Relaxed structures from a DFT study of Ni on Ge's site in GeO2 (P42/mnm)

They can include metastable forms and reference structures, such as a clean host or a free molecule. Learned potentials proposed many of the starting structures, and made any amorphous part.

A periodic cell (Ge47NiO96), relaxed in HSE06:
144
Lattice="0 8.8155 8.5845 8.8155 0 -8.5845 0 8.8155 -8.5845" pbc="T T T"
O 7.467 7.462 -14.306
Ge 6.61 6.611 -12.876
O 5.26 7.962 -12.877
O 7.962 9.668 -12.877
Ge 8.812 4.404 -11.439
O 7.464 7.465 -11.446
Ge 4.409 8.817 -11.445
O 5.759 10.166 -11.447
O 7.465 11.872 -11.447
Ge 8.814 13.222 -11.446
O 7.964 5.265 -10.015
Ge 6.612 6.61 -10.015
O 5.262 7.962 -10.015
O 3.554 9.669 -10.015
O 7.961 9.67 -10.015
Ge 6.612 11.019 -10.015
O 5.262 12.369 -10.015
O 7.961 14.077 -10.015
Ge 8.801 0.014 -8.581
O 7.456 3.048 -8.594
Ge 4.422 4.393 -8.581
Ge 8.812 4.404 -8.591
O 5.76 5.756 -8.584
O 3.056 7.464 -8.589
O 7.464 7.465 -8.584
Ge 4.409 8.817 -8.585
O 5.759 10.166 -8.583
O 7.465 11.872 -8.583
Ge 8.814 13.222 -8.585
Ge 6.612 2.204 -7.166
O 3.555 5.26 -7.156
O 7.957 5.254 -7.157
Ge 2.204 6.611 -7.154
Ge 6.61 6.611 -7.154
O 0.853 7.963 -7.156
O 5.26 7.962 -7.153
O 3.554 9.668 -7.153
O 7.962 9.668 -7.153
Ge 2.204 11.018 -7.154
O 5.261 12.37 -7.153
O 7.963 14.077 -7.153
Ge 6.613 15.427 -7.154
O 7.962 0.854 -7.148
O 5.261 3.554 -7.148
Ge 6.612 11.019 -7.149
O 5.759 1.351 -5.727
O 3.054 3.059 -5.721
O 7.464 3.057 -5.727
Ge 4.405 4.41 -5.722
Ge 8.814 4.406 -5.724
O 1.35 5.757 -5.722
O 5.756 5.761 -5.721
O 3.058 7.466 -5.722
O 7.467 7.462 -5.724
Ge 0.003 8.813 -5.722
Ge 4.41 8.817 -5.721
O 1.353 10.164 -5.721
O 5.759 10.166 -5.719
O 3.054 11.874 -5.724
O 7.464 11.872 -5.719
Ge 4.405 13.226 -5.724
Ge 8.813 13.221 -5.721
O 5.756 14.576 -5.724
O 3.554 0.853 -4.292
Ge 2.204 2.203 -4.292
Ge 6.612 2.204 -4.296
O 5.261 3.555 -4.293
O 3.554 5.262 -4.291
O 7.963 5.261 -4.292
Ge 2.204 6.611 -4.29
Ge 6.613 6.612 -4.292
O 0.854 7.961 -4.291
O 5.266 7.969 -4.288
O 3.562 9.674 -4.288
O 7.962 9.669 -4.298
Ge 2.204 11.02 -4.292
Ge 6.612 11.019 -4.279
O 0.854 12.37 -4.292
O 5.261 12.369 -4.298
O 3.555 14.076 -4.29
O 7.957 14.069 -4.288
O 3.057 3.057 -2.862
Ge 4.408 4.407 -2.861
O 1.35 5.757 -2.861
O 5.759 5.758 -2.862
O 3.058 7.466 -2.861
O 7.463 7.466 -2.861
Ge -0.001 8.816 -2.861
Ge 4.411 8.819 -2.854
Ge 8.801 8.83 -2.864
O 1.35 10.166 -2.862
O 5.767 10.174 -2.852
O 3.059 11.871 -2.861
O 7.456 11.864 -2.852
Ge 4.422 13.209 -2.864
O 1.351 14.575 -2.857
O 5.76 14.572 -2.861
O 3.056 16.279 -2.857
Ge 2.202 2.204 -1.431
O 0.857 3.556 -1.431
O 3.555 5.26 -1.431
Ge 2.204 6.611 -1.431
Ge 6.612 6.613 -1.431
O 0.853 7.962 -1.431
O 5.259 7.958 -1.431
O 3.551 9.667 -1.431
O 7.937 9.694 -1.431
Ge 2.205 11.019 -1.431
Ni 6.612 11.019 -1.431
O 5.286 12.344 -1.431
O 0.853 12.369 -1.431
O 3.574 14.057 -1.431
Ge 2.204 15.427 -1.431
O 0.834 16.797 -1.431
O 1.349 1.352 0
O 3.057 3.056 0
Ge 4.408 4.407 0
O 1.35 5.757 0
O 5.759 5.758 0
O 3.058 7.466 0
O 7.463 7.466 0
Ge -0.001 8.816 0
Ge 4.411 8.819 -0.007
O 1.35 10.166 0
O 5.767 10.175 -0.01
O 3.059 11.871 0
O 1.351 14.575 -0.004
O 0.846 3.549 1.427
O 3.554 5.262 1.43
Ge 2.204 6.611 1.429
O 0.854 7.961 1.43
O 5.266 7.969 1.427
O 3.562 9.674 1.427
Ge 2.204 11.02 1.43
O 0.854 12.37 1.431
O 1.35 5.757 2.86
O 3.058 7.466 2.86
Ge 0.003 8.813 2.861
Ge 4.41 8.817 2.86
O 1.353 10.164 2.86
Ge 2.204 6.611 4.292
O 0.853 7.963 4.295
O 0.846 12.364 4.296
O 1.349 10.167 5.723

A periodic cell (Ge47NiO96, charge -1, net moment 1 μB), relaxed in HSE06:
144
Lattice="0 8.8155 8.5845 8.8155 0 -8.5845 0 8.8155 -8.5845" pbc="T T T"
O 7.465 7.466 -14.31
O 7.958 5.265 -12.874
O 5.264 7.959 -12.874
O 7.968 9.675 -12.881
O 7.469 7.47 -11.456
O 5.778 10.162 -11.45
Ge 8.811 4.413 -11.431
Ge 4.412 8.811 -11.431
Ge 8.814 8.815 -11.448
O 7.47 11.876 -11.445
O 7.927 5.296 -10.015
Ge 6.611 6.612 -10.015
O 5.296 7.928 -10.015
O 3.614 9.61 -10.015
O 7.967 9.673 -10.015
Ge 6.609 11.02 -10.015
O 5.266 12.37 -10.015
O 7.963 14.076 -10.015
O 7.445 3.062 -8.579
Ge 4.409 4.41 -8.582
Ge 8.81 4.413 -8.598
O 5.753 5.754 -8.574
O 3.061 7.446 -8.579
O 7.469 7.47 -8.574
Ge 4.412 8.811 -8.598
Ge 8.814 8.815 -8.582
O 1.348 10.165 -8.576
O 5.778 10.162 -8.579
O 3.058 11.875 -8.577
O 7.47 11.876 -8.584
O 7.958 0.854 -7.153
Ge 6.609 2.203 -7.154
O 7.958 5.265 -7.156
Ge 2.202 6.61 -7.154
Ge 6.611 6.612 -7.151
O 0.853 7.959 -7.153
O 5.264 7.959 -7.156
O 3.562 9.662 -7.156
Ge 2.203 11.02 -7.184
Ge 6.614 11.021 -7.154
O 5.264 12.37 -7.153
O 7.963 14.076 -7.15
Ge 6.611 15.428 -7.16
O 5.255 3.55 -7.149
O 3.549 5.256 -7.149
O 7.968 9.675 -7.149
O 5.76 1.349 -5.722
O 3.055 3.056 -5.715
O 7.462 3.059 -5.723
Ge 4.404 4.405 -5.718
O 1.349 5.761 -5.722
O 5.757 5.758 -5.719
O 3.058 7.463 -5.723
O 7.465 7.466 -5.719
Ge 0.003 8.819 -5.727
Ge 4.406 8.817 -5.731
O 1.352 10.168 -5.73
O 5.76 10.165 -5.723
O 3.055 11.871 -5.73
O 7.462 11.875 -5.722
Ge 4.404 13.22 -5.727
O 5.757 14.573 -5.726
O 3.562 0.846 -4.289
Ge 2.203 2.204 -4.262
Ge 6.614 2.206 -4.291
O 0.845 3.562 -4.289
O 5.264 3.555 -4.292
O 3.554 5.265 -4.292
O 7.963 5.261 -4.295
Ge 2.205 6.615 -4.291
Ge 6.611 6.612 -4.285
O 0.858 7.969 -4.296
O 5.26 7.964 -4.295
O 3.554 9.67 -4.295
O 7.958 9.669 -4.292
Ge 2.203 11.02 -4.302
Ge 6.609 11.019 -4.291
O 0.853 12.37 -4.295
O 5.255 12.365 -4.296
O 3.549 14.071 -4.296
Ge 6.611 15.428 -4.294
O 3.059 3.059 -2.869
Ge 4.386 4.386 -2.857
O 1.346 5.778 -2.866
O 5.755 5.756 -2.86
O 3.06 7.471 -2.861
O 7.468 7.469 -2.86
Ge 4.407 8.816 -2.863
O 1.351 10.167 -2.864
O 5.753 10.164 -2.861
O 3.056 11.872 -2.864
O 7.445 11.877 -2.866
Ge 0 13.224 -2.863
Ge 4.409 13.225 -2.863
O 1.347 14.569 -2.861
O 5.753 14.569 -2.871
O 3.061 16.261 -2.866
Ni 2.203 2.204 -1.43
O 0.793 3.615 -1.43
O 3.554 5.267 -1.43
Ge 2.204 6.61 -1.43
Ge 6.611 6.612 -1.43
O 0.856 7.968 -1.43
O 5.259 7.964 -1.43
O 3.552 9.671 -1.43
O 7.956 9.669 -1.43
Ge 2.203 11.02 -1.43
Ge 6.614 11.02 -1.43
O 0.855 12.368 -1.43
O 5.255 12.367 -1.43
O 3.551 14.072 -1.43
Ge 2.203 15.43 -1.43
O 0.853 16.772 -1.43
Ge 0.021 0.022 -0.004
Ge 4.386 4.386 -0.004
O 1.346 5.778 0.005
O 5.755 5.756 -0.001
O 3.06 7.471 0
O 7.468 7.469 -0.001
Ge 4.407 8.816 0.002
O 1.351 10.167 0.004
O 5.753 10.164 0
O 3.056 11.872 0.004
Ge 0 13.224 0.002
O 1.347 14.569 0
O 0.845 3.562 1.428
O 3.554 5.265 1.431
Ge 2.205 6.615 1.431
O 0.858 7.969 1.436
O 5.26 7.964 1.434
O 3.554 9.67 1.435
Ge 2.203 11.02 1.441
O 0.853 12.37 1.435
Ge 0 4.407 2.854
O 1.349 5.761 2.861
O 3.058 7.463 2.862
Ge 0.003 8.819 2.866
Ge 4.406 8.817 2.87
O 1.352 10.168 2.87
Ge 0 13.223 2.87
Ge 2.202 6.61 4.293
O 0.853 7.959 4.292
Ge 0.021 8.838 5.727
O 1.349 10.165 5.716

A periodic cell (Ge47NiO96, charge -2, net moment 2 μB), relaxed in HSE06:
144
Lattice="0 8.8155 8.5845 8.8155 0 -8.5845 0 8.8155 -8.5845" pbc="T T T"
O 7.45 7.451 -14.303
O 7.965 5.266 -12.879
O 5.265 7.966 -12.879
O 7.962 9.669 -12.866
Ge 6.615 11.016 -12.875
Ge 8.807 4.409 -11.447
O 7.463 7.464 -11.445
Ge 4.408 8.808 -11.447
O 5.76 10.162 -11.444
O 7.468 11.87 -11.444
O 7.958 5.27 -10.013
Ge 6.611 6.612 -10.017
O 5.269 7.959 -10.013
O 3.573 9.668 -10.022
O 7.962 9.668 -10.014
Ge 6.609 11.022 -10.014
O 5.266 12.365 -10.023
O 7.963 14.058 -10.022
O 7.461 3.063 -8.584
Ge 4.407 4.408 -8.584
Ge 8.806 4.395 -8.584
O 5.761 5.762 -8.584
O 3.062 7.462 -8.584
O 7.467 7.467 -8.584
Ge 4.394 8.807 -8.584
O 5.76 10.162 -8.584
O 7.468 11.87 -8.584
O 5.263 3.552 -7.154
O 3.551 5.264 -7.154
O 7.958 5.27 -7.155
Ge 6.611 6.612 -7.151
O 5.269 7.959 -7.155
O 7.962 9.668 -7.154
Ge 2.203 11.019 -7.169
Ge 6.609 11.022 -7.154
Ge 6.612 15.428 -7.169
O 7.923 0.892 -7.051
Ge 6.646 2.169 -7.142
Ge 2.168 6.647 -7.142
O 0.891 7.924 -7.051
O 3.573 9.668 -7.146
O 5.266 12.365 -7.145
O 7.963 14.058 -7.146
Ge -0.001 8.816 -5.757
O 5.72 1.374 -5.702
O 3.055 3.056 -5.717
O 7.441 3.095 -5.702
Ge 4.407 4.408 -5.729
Ge 8.807 4.409 -5.721
O 1.373 5.721 -5.702
O 5.759 5.76 -5.717
O 3.094 7.442 -5.702
O 7.463 7.464 -5.722
Ge 4.408 8.808 -5.721
O 1.364 10.181 -5.718
O 5.76 10.162 -5.724
O 3.061 11.878 -5.729
O 7.468 11.87 -5.724
Ge 4.407 13.223 -5.722
O 5.753 14.569 -5.729
Ge 2.203 2.204 -4.281
O 5.259 3.556 -4.288
O 3.556 5.259 -4.288
O 7.965 5.266 -4.289
Ge 2.2 6.615 -4.29
Ge 6.612 6.612 -4.281
O 0.853 7.963 -4.281
O 5.265 7.966 -4.289
O 3.549 9.666 -4.295
O 7.962 9.669 -4.302
Ge 2.203 11.019 -4.302
Ge 6.615 11.016 -4.293
O 0.849 12.365 -4.295
O 5.259 12.372 -4.296
O 3.556 14.075 -4.296
Ge 6.612 15.428 -4.302
O 3.062 3.062 -2.854
Ge 4.407 4.408 -2.862
O 1.346 5.761 -2.859
O 5.753 5.754 -2.854
O 3.054 7.469 -2.859
O 7.45 7.451 -2.865
Ge -0.001 8.816 -2.869
Ge 4.407 8.824 -2.862
O 1.351 10.168 -2.861
O 5.72 10.19 -2.881
O 3.055 11.871 -2.866
O 7.441 11.911 -2.881
Ge 0.007 13.223 -2.862
Ge 4.407 13.223 -2.855
O 1.373 14.536 -2.882
O 5.759 14.576 -2.866
O 3.094 16.257 -2.882
O 7.923 9.707 -1.533
O 0.891 16.739 -1.533
Ge 2.203 2.204 -1.414
O 0.852 3.574 -1.437
O 3.549 5.267 -1.439
Ge 2.206 6.61 -1.43
Ge 6.612 6.612 -1.414
O 0.852 7.963 -1.43
O 5.241 7.964 -1.437
O 3.545 9.673 -1.429
Ge 2.204 11.02 -1.432
Ge 6.646 10.984 -1.442
O 0.856 12.361 -1.429
O 5.263 12.367 -1.43
O 3.551 14.08 -1.43
Ge 2.168 15.462 -1.442
Ni -0.001 0 0
O 1.414 1.415 0.001
O 3.095 3.095 0.001
Ge 4.407 4.408 0.001
O 5.72 5.721 0.001
O 1.346 5.761 0.001
O 7.4 7.401 0.001
O 3.054 7.469 0.001
Ge -0.001 8.816 0.001
Ge 4.42 8.825 0.001
O 1.348 10.164 0.001
O 5.752 10.17 0.001
O 3.054 11.87 0.001
Ge 0.008 13.236 0
O 1.353 14.569 0
O 0.852 3.574 1.438
O 3.549 5.267 1.44
Ge 2.206 6.61 1.431
O 0.852 7.963 1.431
O 5.241 7.964 1.438
O 3.545 9.673 1.43
Ge 2.204 11.02 1.433
O 0.856 12.361 1.43
O 1.346 5.761 2.86
O 3.054 7.469 2.86
Ge -0.001 8.816 2.871
Ge 4.407 8.824 2.863
O 1.352 10.168 2.862
Ge 0.007 13.223 2.863
Ge 2.2 6.615 4.291
O 0.853 7.963 4.282
O 3.549 9.665 4.296
O 0.849 12.365 4.296
O 1.364 10.18 5.719
Ge 0 8.816 5.758

A periodic cell (Ge47NiO96), relaxed in DD-r2SCAN (24.9% exact exchange):
144
Lattice="0 8.7384 8.5328 8.7384 0 -8.5328 0 8.7384 -8.5328" pbc="T T T"
O 7.404 7.4 -14.219
Ge 6.552 6.554 -12.798
O 5.217 7.89 -12.799
O 7.89 9.587 -12.799
Ge 8.735 4.366 -11.369
O 7.402 7.403 -11.377
Ge 4.37 8.74 -11.376
O 5.705 10.075 -11.378
O 7.402 11.771 -11.378
Ge 8.737 13.107 -11.376
O 7.892 5.222 -9.954
Ge 6.553 6.553 -9.954
O 5.218 7.89 -9.954
O 3.52 9.588 -9.954
O 7.889 9.588 -9.954
Ge 6.553 10.923 -9.954
O 5.218 12.258 -9.954
O 7.889 13.956 -9.954
Ge 8.725 0.013 -8.53
O 7.393 3.025 -8.544
Ge 4.382 4.356 -8.53
Ge 8.735 4.366 -8.539
O 5.706 5.704 -8.532
O 3.032 7.402 -8.536
O 7.402 7.403 -8.532
Ge 4.37 8.74 -8.532
O 5.705 10.075 -8.531
O 7.402 11.771 -8.531
Ge 8.737 13.106 -8.532
O 7.889 0.849 -7.105
Ge 6.553 2.185 -7.123
O 5.218 3.52 -7.105
O 3.521 5.217 -7.112
O 7.884 5.211 -7.114
Ge 2.184 6.554 -7.11
Ge 6.552 6.554 -7.111
O 0.848 7.891 -7.112
O 5.217 7.89 -7.11
O 3.52 9.586 -7.11
O 7.89 9.587 -7.109
Ge 2.184 10.922 -7.111
Ge 6.554 10.923 -7.106
O 5.217 12.259 -7.109
O 7.89 13.957 -7.11
Ge 6.555 15.293 -7.111
O 5.705 1.337 -5.692
O 3.03 3.035 -5.687
O 7.402 3.033 -5.692
Ge 4.367 4.372 -5.687
Ge 8.736 4.367 -5.69
O 1.335 5.705 -5.687
O 5.703 5.708 -5.687
O 3.034 7.403 -5.687
O 7.404 7.4 -5.689
Ge 0.002 8.736 -5.687
Ge 4.371 8.74 -5.686
O 1.338 10.073 -5.687
O 5.705 10.075 -5.683
O 3.03 11.773 -5.689
O 7.402 11.771 -5.683
Ge 4.367 13.11 -5.689
Ge 8.736 13.106 -5.686
O 5.703 14.446 -5.689
O 3.52 0.848 -4.266
Ge 2.184 2.184 -4.265
Ge 6.553 2.185 -4.27
O 5.217 3.521 -4.267
O 3.52 5.219 -4.265
O 7.89 5.218 -4.266
Ge 2.184 6.554 -4.264
Ge 6.555 6.554 -4.265
O 0.849 7.889 -4.265
O 5.223 7.897 -4.262
O 3.527 9.592 -4.262
O 7.889 9.587 -4.271
Ge 2.185 10.924 -4.265
Ge 6.554 10.923 -4.253
O 0.849 12.26 -4.266
O 5.218 12.259 -4.271
O 7.884 13.949 -4.262
O 3.521 13.955 -4.264
O 3.033 3.033 -2.844
Ge 4.369 4.369 -2.844
O 1.335 5.704 -2.844
O 5.705 5.705 -2.844
O 3.034 7.403 -2.844
O 7.401 7.404 -2.844
Ge -0.001 8.739 -2.844
Ge 4.372 8.742 -2.836
Ge 8.725 8.752 -2.846
O 1.336 10.075 -2.844
O 5.714 10.083 -2.832
O 3.034 11.77 -2.844
O 7.393 11.763 -2.832
Ge 4.382 13.094 -2.846
O 1.337 14.445 -2.84
O 5.706 14.442 -2.844
O 3.032 16.14 -2.84
Ge 2.183 2.184 -1.422
O 0.852 3.523 -1.422
O 3.521 5.217 -1.422
Ge 2.184 6.554 -1.422
Ge 6.554 6.555 -1.422
O 0.848 7.89 -1.422
O 5.215 7.886 -1.422
O 3.516 9.585 -1.422
O 7.866 9.611 -1.422
Ge 2.185 10.923 -1.422
Ni 6.553 10.923 -1.422
O 5.241 12.236 -1.422
O 0.848 12.258 -1.422
O 3.537 13.939 -1.422
Ge 2.184 15.292 -1.422
O 0.831 16.645 -1.422
O 1.334 1.337 0
O 3.033 3.033 0.001
Ge 4.369 4.369 0
O 1.335 5.704 0
O 5.705 5.705 0.001
O 3.034 7.403 0
O 7.401 7.404 0
Ge -0.001 8.739 0
Ge 4.372 8.742 -0.007
O 1.336 10.075 0.001
O 5.714 10.083 -0.011
O 3.034 11.77 0
O 1.337 14.445 -0.003
O 0.841 3.516 1.418
O 3.52 5.219 1.422
Ge 2.184 6.554 1.421
O 0.849 7.889 1.422
O 5.223 7.897 1.418
O 3.527 9.592 1.418
Ge 2.185 10.924 1.422
O 0.849 12.26 1.423
O 1.335 5.705 2.844
O 3.034 7.403 2.844
Ge 0.002 8.736 2.844
Ge 4.371 8.74 2.843
O 1.338 10.073 2.843
Ge 2.184 6.554 4.267
O 0.848 7.891 4.269
O 0.841 12.254 4.271
O 1.334 10.076 5.689

A periodic cell (Ge47NiO96, charge -1, net moment 1 μB), relaxed in DD-r2SCAN (24.9% exact exchange):
144
Lattice="0 8.7384 8.5328 8.7384 0 -8.5328 0 8.7384 -8.5328" pbc="T T T"
O 7.402 7.403 -14.223
O 7.886 5.221 -12.796
Ge 6.553 6.554 -12.8
O 5.22 7.887 -12.796
O 7.895 9.592 -12.802
Ge 6.556 10.924 -12.798
Ge 8.734 4.373 -11.361
O 7.406 7.407 -11.386
Ge 4.372 8.735 -11.361
Ge 8.737 8.738 -11.378
O 5.724 10.071 -11.381
O 7.407 11.774 -11.376
O 7.855 5.252 -9.954
Ge 6.553 6.554 -9.954
O 5.251 7.856 -9.954
O 3.58 9.527 -9.954
O 7.895 9.591 -9.954
Ge 6.55 10.923 -9.954
O 5.223 12.26 -9.954
O 7.89 13.955 -9.954
O 7.382 3.038 -8.527
Ge 4.369 4.37 -8.529
Ge 8.734 4.373 -8.546
O 5.7 5.701 -8.522
O 3.037 7.383 -8.527
O 7.406 7.407 -8.522
Ge 4.372 8.735 -8.546
Ge 8.737 8.738 -8.529
O 1.332 10.071 -8.521
O 5.724 10.07 -8.527
O 3.035 11.774 -8.522
O 7.407 11.774 -8.532
O 7.884 0.848 -7.109
Ge 6.551 2.184 -7.11
O 5.211 3.516 -7.105
O 3.515 5.212 -7.105
O 7.886 5.221 -7.112
Ge 2.183 6.552 -7.11
Ge 6.553 6.554 -7.108
O 0.847 7.885 -7.109
O 5.22 7.887 -7.112
O 3.527 9.58 -7.112
O 7.895 9.592 -7.105
Ge 2.183 10.923 -7.14
Ge 6.555 10.924 -7.11
O 5.221 12.26 -7.109
O 7.89 13.955 -7.107
Ge 6.553 15.292 -7.115
O 5.707 1.335 -5.687
O 3.031 3.032 -5.68
O 7.4 3.035 -5.688
Ge 4.365 4.366 -5.683
O 1.334 5.708 -5.687
O 5.704 5.705 -5.685
O 3.034 7.401 -5.688
O 7.402 7.403 -5.684
Ge 0.002 8.742 -5.691
Ge 4.368 8.74 -5.695
O 1.337 10.076 -5.695
O 5.707 10.073 -5.688
O 3.031 11.77 -5.695
O 7.399 11.773 -5.687
Ge 4.365 13.104 -5.692
O 5.704 14.443 -5.69
O 3.527 0.842 -4.263
O 0.841 3.528 -4.263
O 5.222 3.522 -4.266
O 3.521 5.223 -4.266
O 7.89 5.217 -4.268
Ge 2.185 6.557 -4.265
Ge 6.553 6.554 -4.26
O 0.853 7.896 -4.27
O 5.216 7.891 -4.268
O 3.52 9.587 -4.269
O 7.885 9.587 -4.266
Ge 2.184 10.923 -4.275
Ge 6.551 10.922 -4.265
O 0.848 12.259 -4.269
O 5.211 12.254 -4.27
O 3.515 13.95 -4.27
Ge 2.183 15.29 -4.265
Ge 2.184 2.185 -4.235
O 3.036 3.037 -2.853
O 5.7 14.439 -2.853
Ge 4.349 4.35 -2.839
O 1.331 5.725 -2.848
O 5.702 5.703 -2.842
O 3.035 7.408 -2.843
O 7.405 7.405 -2.842
Ge 4.368 8.739 -2.845
O 1.336 10.076 -2.846
O 5.699 10.072 -2.843
O 3.031 11.771 -2.846
O 7.382 11.776 -2.848
Ge -0.001 13.108 -2.845
Ge 4.369 13.109 -2.845
O 1.333 14.439 -2.843
O 3.037 16.121 -2.848
Ni 2.184 2.185 -1.421
O 0.788 3.581 -1.421
O 3.521 5.224 -1.421
Ge 2.183 6.551 -1.421
Ge 6.553 6.554 -1.421
O 0.851 7.896 -1.421
O 5.216 7.891 -1.421
O 3.518 9.589 -1.421
O 7.883 9.587 -1.421
Ge 2.184 10.923 -1.421
Ge 6.556 10.924 -1.421
O 0.85 12.258 -1.421
O 5.212 12.256 -1.421
O 3.517 13.951 -1.421
Ge 2.184 15.295 -1.421
O 0.847 16.622 -1.421
Ge 0.018 0.019 -0.003
Ge 4.349 4.35 -0.003
O 1.331 5.725 0.006
O 5.702 5.703 0
O 3.035 7.408 0.001
O 7.404 7.405 0
Ge 4.368 8.739 0.003
O 1.336 10.076 0.004
O 5.699 10.072 0.001
O 3.032 11.771 0.004
Ge -0.001 13.108 0.003
O 1.333 14.439 0.001
O 0.841 3.528 1.421
O 3.521 5.222 1.424
Ge 2.185 6.557 1.423
O 0.853 7.896 1.428
O 5.216 7.891 1.426
O 3.52 9.587 1.427
Ge 2.184 10.923 1.434
O 0.848 12.259 1.427
Ge 0 4.369 2.837
O 1.334 5.708 2.845
O 3.034 7.4 2.846
Ge 0.003 8.742 2.85
Ge 4.368 8.74 2.853
O 1.337 10.076 2.853
Ge 0 13.107 2.853
O 0.847 7.886 4.267
Ge 0.019 8.758 5.694
O 1.333 10.072 5.681

A periodic cell (Ge47NiO96, charge -2, net moment 2 μB), relaxed in DD-r2SCAN (24.9% exact exchange):
144
Lattice="0 8.7384 8.5328 8.7384 0 -8.5328 0 8.7384 -8.5328" pbc="T T T"
O 7.388 7.389 -14.216
O 7.893 5.223 -12.802
O 5.222 7.894 -12.802
O 7.89 9.587 -12.788
Ge 6.557 10.92 -12.798
Ge 8.731 4.37 -11.378
O 7.4 7.401 -11.376
Ge 4.37 8.731 -11.378
O 5.708 10.071 -11.375
O 7.406 11.769 -11.375
O 7.887 5.227 -9.953
Ge 6.553 6.554 -9.956
O 5.226 7.887 -9.953
O 3.54 9.586 -9.962
O 7.89 9.586 -9.954
Ge 6.552 10.925 -9.954
O 5.223 12.254 -9.962
O 7.89 13.937 -9.962
O 7.398 3.04 -8.532
Ge 4.369 4.369 -8.532
Ge 8.731 4.357 -8.532
O 5.708 5.708 -8.532
O 3.04 7.398 -8.532
O 7.404 7.405 -8.532
Ge 4.356 8.731 -8.532
O 5.708 10.071 -8.532
O 7.406 11.769 -8.532
Ge 6.584 2.154 -7.099
O 5.22 3.518 -7.11
O 3.518 5.22 -7.11
O 7.887 5.227 -7.112
Ge 2.154 6.584 -7.099
Ge 6.553 6.554 -7.108
O 5.226 7.887 -7.111
O 3.54 9.586 -7.103
O 7.89 9.586 -7.11
Ge 2.183 10.922 -7.126
Ge 6.552 10.925 -7.11
O 5.223 12.254 -7.102
O 7.89 13.937 -7.103
Ge 6.555 15.294 -7.126
O 7.849 0.889 -7.005
O 0.888 7.85 -7.005
O 5.666 1.36 -5.667
O 3.031 3.032 -5.682
O 7.378 3.072 -5.667
Ge 4.369 4.369 -5.692
Ge 8.731 4.37 -5.687
O 1.36 5.667 -5.667
O 5.706 5.707 -5.682
O 3.072 7.378 -5.667
O 7.401 7.401 -5.688
Ge 0 8.739 -5.723
Ge 4.37 8.731 -5.687
O 1.349 10.088 -5.683
O 5.708 10.071 -5.689
O 3.037 11.776 -5.694
O 7.406 11.769 -5.689
Ge 4.369 13.108 -5.688
O 5.701 14.439 -5.694
Ge 2.184 2.184 -4.255
O 5.215 3.523 -4.261
O 3.522 5.216 -4.261
O 7.893 5.223 -4.262
Ge 2.181 6.558 -4.265
Ge 6.554 6.555 -4.255
O 0.848 7.89 -4.255
O 5.222 7.894 -4.262
O 3.515 9.583 -4.269
O 7.89 9.587 -4.276
Ge 2.184 10.922 -4.276
Ge 6.557 10.92 -4.267
O 0.844 12.254 -4.269
O 5.215 12.261 -4.271
O 3.522 13.954 -4.271
Ge 6.554 15.293 -4.276
Ge 0 8.739 -2.853
O 5.666 10.099 -2.864
O 7.378 11.81 -2.864
O 1.36 14.405 -2.864
O 3.072 16.117 -2.864
O 3.037 3.038 -2.837
Ge 4.369 4.369 -2.843
O 1.332 5.708 -2.842
O 5.701 5.701 -2.837
O 3.03 7.406 -2.842
O 7.388 7.389 -2.848
Ge 4.368 8.746 -2.845
O 1.337 10.076 -2.843
O 3.031 11.77 -2.849
Ge 0.007 13.107 -2.845
Ge 4.369 13.108 -2.839
O 5.706 14.445 -2.849
O 7.849 9.627 -1.527
O 0.888 16.588 -1.527
Ge 2.183 2.183 -1.406
O 0.847 3.54 -1.429
O 3.515 5.223 -1.429
Ge 2.186 6.552 -1.421
Ge 6.555 6.556 -1.406
O 0.847 7.891 -1.421
O 5.198 7.891 -1.429
O 3.511 9.59 -1.42
Ge 2.184 10.923 -1.424
Ge 6.584 10.893 -1.432
O 0.851 12.25 -1.42
O 5.22 12.257 -1.421
O 3.518 13.959 -1.421
Ge 2.154 15.323 -1.432
Ni 0 0 0.001
O 1.401 1.401 0.001
O 3.069 3.07 0.001
Ge 4.369 4.369 0.001
O 1.332 5.708 0.001
O 5.668 5.669 0.001
O 7.337 7.337 0.001
O 3.03 7.407 0.001
Ge 0 8.739 0.001
Ge 4.381 8.746 0.001
O 1.334 10.073 0.001
O 5.698 10.079 0.001
O 3.03 11.769 0.001
Ge 0.007 13.12 0.001
O 1.34 14.437 0.001
O 0.847 3.54 1.43
O 3.515 5.223 1.431
Ge 2.186 6.552 1.423
O 0.847 7.891 1.422
O 5.198 7.891 1.43
O 3.511 9.59 1.421
Ge 2.184 10.923 1.425
O 0.851 12.25 1.421
O 1.332 5.708 2.843
O 3.03 7.406 2.843
Ge 4.368 8.746 2.846
O 1.337 10.076 2.845
Ge 0.007 13.107 2.846
Ge 0 8.739 2.854
Ge 2.181 6.558 4.266
O 0.848 7.89 4.257
O 3.515 9.583 4.27
O 0.844 12.254 4.27
Ge 0 8.739 5.725
O 1.349 10.088 5.684
